Relaxed structures from a DFT study of a free-standing (111) film of 5 cation layers cut from monoclinic (P21/c) ZrO2; with 2 H2O taken up on each face per 49 Å² cell

They can include metastable forms, forms that only their symmetry keeps from distorting, and reference structures, such as a clean host or a free molecule. Many lattices were held, and may come from another functional. Learned potentials proposed many of the starting structures, and made any amorphous part.

A film (8 H, 44 O and 20 Zr atoms), relaxed in r2SCAN+rVV10:
72
Lattice="7.3283 0 0 -3.1496 6.743 0 0 0 30.4" pbc="T T F"
H 3.535 4.788 6.983
H -1.591 3.735 7.527
O 4.141 4.553 7.693
O -0.656 3.539 7.779
H -2.03 5.722 7.903
H -0.579 2.558 8.022
O -1.235 6.162 8.309
O -0.347 1.167 8.732
O 1.654 5.474 8.674
O 3.491 1.988 8.971
Zr 5.162 0.624 9.448
Zr 1.65 1.129 9.452
Zr 3.229 4.167 9.547
Zr -0.136 4.741 9.583
O 1.291 3.206 9.95
O 5.245 4.218 10.156
O 0.033 6.629 10.486
O 3.059 5.946 10.693
O 5.501 1.622 11.204
O 1.089 0.994 11.438
O 3.276 3.341 11.612
O -0.122 4.381 11.801
Zr 5.272 3.416 12.148
Zr 1.398 2.964 12.29
Zr 6.541 0.214 12.44
Zr -0.492 6.495 12.544
O -2.391 5.522 12.881
O 1.489 6.551 13.074
O -0.484 2.205 13.282
O 2.372 1.497 13.565
O 1.851 3.977 14.007
O 4.682 3.263 14.241
O -0.426 5.597 14.505
O 3.461 6.683 14.678
Zr -2.353 5.224 15.11
Zr 1.558 5.705 15.073
Zr 6.245 2.056 15.327
Zr 2.828 2.536 15.29
O 4.342 1.077 15.721
O 0.901 2.163 15.895
O 3.12 4.498 16.158
O -1.377 3.783 16.393
O -1.897 6.264 16.834
O 0.958 5.555 17.117
O 6.314 1.207 17.325
O 2.865 2.238 17.519
Zr 0.967 1.265 17.856
Zr 4.412 0.802 17.959
Zr -0.924 4.797 18.111
Zr 2.531 4.344 18.251
O 0.595 3.38 18.599
O 4.525 4.421 18.788
O 2.534 0.025 18.962
O 2.299 6.138 19.197
O 4.745 1.817 19.705
O 0.439 1.133 19.913
O 2.556 3.541 20.242
O -0.819 4.557 20.449
Zr 0.607 3.023 20.816
Zr 4.57 3.594 20.852
Zr -1.181 6.634 20.947
Zr 5.788 0.397 20.951
O 4.308 5.775 21.428
O 6.146 2.29 21.726
O 0.817 6.6 21.666
O 1.704 1.6 22.091
H 1.051 5.208 22.374
H 2.498 2.04 22.497
O 1.129 4.227 22.617
O 3.658 3.21 22.706
H 2.064 4.031 22.869
H 4.263 2.977 23.417

A film (8 H, 44 O and 20 Zr atoms), relaxed in r2SCAN+rVV10:
72
Lattice="7.3283 0 0 -3.1496 6.743 0 0 0 30.4" pbc="T T F"
H 3.484 4.924 7.008
H -1.451 3.716 7.442
O 4.117 4.64 7.674
O -0.595 3.519 7.858
H -2.014 5.753 7.864
H -0.437 2.112 8.223
O -1.221 6.2 8.274
O 1.67 5.503 8.648
O -0.308 1.173 8.658
O 3.554 2.003 8.936
Zr 1.756 1.141 9.44
Zr 5.121 0.62 9.45
Zr 3.262 4.215 9.521
Zr -0.13 4.692 9.475
O 1.343 3.202 9.909
O 5.25 4.283 10.159
O 0.08 6.654 10.448
O 3.091 5.988 10.651
O 5.539 1.649 11.166
O 1.127 1.002 11.404
O 3.302 3.359 11.587
O -0.092 4.383 11.764
Zr 5.298 3.441 12.119
Zr 1.425 2.978 12.258
Zr 6.577 0.238 12.416
Zr -0.461 6.495 12.509
O -2.364 5.54 12.858
O 1.525 6.559 13.036
O -0.454 2.213 13.255
O 2.405 1.501 13.534
O 1.878 3.985 13.98
O 4.714 3.277 14.215
O -0.394 5.608 14.474
O 3.489 6.696 14.654
Zr 1.59 5.715 15.044
Zr -2.322 5.236 15.085
Zr 6.274 2.068 15.302
Zr 2.855 2.543 15.257
O 4.373 1.087 15.692
O 0.931 2.17 15.868
O 3.151 4.507 16.13
O -1.344 3.797 16.366
O -1.868 6.274 16.81
O 0.99 5.566 17.09
O 6.343 1.223 17.301
O 2.896 2.247 17.492
Zr 0.998 1.276 17.831
Zr 4.443 0.812 17.934
Zr -0.892 4.807 18.086
Zr 2.563 4.354 18.225
O 0.628 3.391 18.574
O 4.558 4.427 18.763
O 2.566 0.033 18.938
O 2.333 6.148 19.17
O 4.772 1.823 19.683
O 0.472 1.142 19.889
O 2.588 3.553 20.219
O -0.786 4.564 20.426
Zr 0.642 3.031 20.792
Zr 4.603 3.604 20.829
Zr 5.818 0.405 20.927
Zr -1.148 6.641 20.923
O 4.341 5.783 21.404
O 0.85 6.604 21.644
O 6.179 2.297 21.702
O 1.74 1.608 22.066
H 1.083 5.212 22.356
H 2.534 2.048 22.472
O 1.161 4.231 22.598
O 3.693 3.217 22.683
H 2.096 4.035 22.85
H 4.298 2.981 23.392

A film (8 H, 44 O and 20 Zr atoms), relaxed in r2SCAN+rVV10:
72
Lattice="7.3283 0 0 -3.1496 6.743 0 0 0 30.3" pbc="T T F"
H 3.472 4.92 6.988
H -1.463 3.71 7.421
O 4.105 4.635 7.654
O -0.608 3.512 7.837
H -2.026 5.747 7.843
H -0.449 2.106 8.202
O -1.232 6.194 8.251
O -0.319 1.167 8.636
O 1.658 5.497 8.627
O 3.542 1.998 8.915
Zr 5.11 0.614 9.429
Zr 1.743 1.135 9.418
Zr 3.25 4.207 9.5
Zr -0.143 4.687 9.454
O 1.33 3.195 9.888
O 5.237 4.279 10.139
O 0.069 6.648 10.426
O 3.078 5.981 10.63
O 5.529 1.644 11.143
O 1.114 0.995 11.382
O 3.29 3.35 11.565
O -0.104 4.378 11.742
Zr 5.286 3.436 12.099
Zr 1.412 2.972 12.234
Zr 6.565 0.232 12.394
Zr -0.473 6.488 12.487
O -2.377 5.534 12.837
O 1.512 6.555 13.014
O -0.467 2.209 13.234
O 2.388 1.494 13.513
O 1.868 3.979 13.954
O 4.701 3.271 14.194
O -0.405 5.599 14.45
O 3.477 6.692 14.632
Zr 1.578 5.709 15.019
Zr -2.334 5.235 15.068
Zr 2.843 2.537 15.232
Zr 6.259 2.064 15.28
O 4.36 1.08 15.667
O 0.914 2.173 15.849
O 3.136 4.501 16.105
O -1.359 3.792 16.345
O -1.879 6.279 16.787
O 0.975 5.563 17.065
O 6.325 1.216 17.285
O 2.886 2.237 17.462
Zr 0.982 1.284 17.812
Zr 4.421 0.796 17.904
Zr -0.903 4.8 18.066
Zr 2.552 4.335 18.2
O 0.613 3.394 18.558
O 4.547 4.423 18.734
O 2.544 0.034 18.917
O 2.307 6.127 19.156
O 4.76 1.791 19.668
O 0.44 1.124 19.873
O 2.6 3.492 20.16
O -0.822 4.577 20.411
Zr 0.651 3.087 20.846
Zr 4.586 3.564 20.799
Zr 5.877 0.416 20.87
Zr -1.236 6.638 20.881
O 4.294 5.775 21.384
O 6.179 2.276 21.673
O 0.827 6.607 21.663
O 1.739 1.579 22.049
H 0.957 5.669 22.097
H 2.533 2.025 22.457
O 1.118 4.261 22.461
O 3.731 3.138 22.646
H 1.974 4.064 22.877
H 4.364 2.854 23.312
